Relaxed structures from a DFT study of gaseous MoCp(OMe); name: (cyclopentadienyl)(methoxo)molybdenum

They can include metastable forms and fragments. An ion may have rearranged or come apart. Learned potentials proposed many of the starting structures.

The neutral form of MoCp(OMe) (6 C, 8 H, 1 Mo and 1 O atoms, triplet), relaxed in ωB97X-D3(BJ):
16
pbc="F F F"
Mo -0.054 0.238 0.021
C 1.037 -1.589 -0.437
C 1.341 -0.678 -1.509
C 0.139 -0.399 -2.208
C -0.924 -1.105 -1.591
C -0.386 -1.856 -0.488
H 1.761 -2.063 0.225
H 2.323 -0.272 -1.749
H 0.035 0.302 -3.037
H -1.969 -1.076 -1.899
H -0.933 -2.567 0.13
C -0.48 2.239 2.549
O -0.322 1.476 1.388
H 0.475 2.31 3.098
H -1.232 1.781 3.214
H -0.813 3.259 2.294

The cation of MoCp(OMe) (6 C, 8 H, 1 Mo and 1 O atoms, charge +1, quartet), relaxed in ωB97X-D3(BJ):
16
pbc="F F F"
Mo 0.025 0.186 -0.143
C -1.434 -1.28 0.88
C -0.592 -2.033 0.013
C 0.746 -1.913 0.486
C 0.73 -1.088 1.645
C -0.617 -0.696 1.889
H -2.515 -1.164 0.783
H -0.914 -2.593 -0.866
H 1.629 -2.367 0.033
H 1.6 -0.798 2.238
H -0.961 -0.054 2.701
C 0.471 2.818 -1.972
O 0.269 1.657 -1.172
H 1.549 3.021 -2.038
H -0.045 3.668 -1.502
H 0.06 2.636 -2.975

The anion of MoCp(OMe) (6 C, 8 H, 1 Mo and 1 O atoms, charge -1, doublet), relaxed in ωB97X-D3(BJ):
16
pbc="F F F"
Mo -0.072 0.259 0.004
C 1.037 -1.566 -0.419
C 1.343 -0.673 -1.512
C 0.144 -0.425 -2.229
C -0.917 -1.131 -1.612
C -0.388 -1.851 -0.484
H 1.765 -2.049 0.233
H 2.324 -0.27 -1.762
H 0.041 0.262 -3.07
H -1.957 -1.118 -1.938
H -0.932 -2.578 0.119
C -0.48 2.244 2.562
O -0.348 1.523 1.394
H 0.477 2.291 3.122
H -1.238 1.792 3.235
H -0.798 3.289 2.357
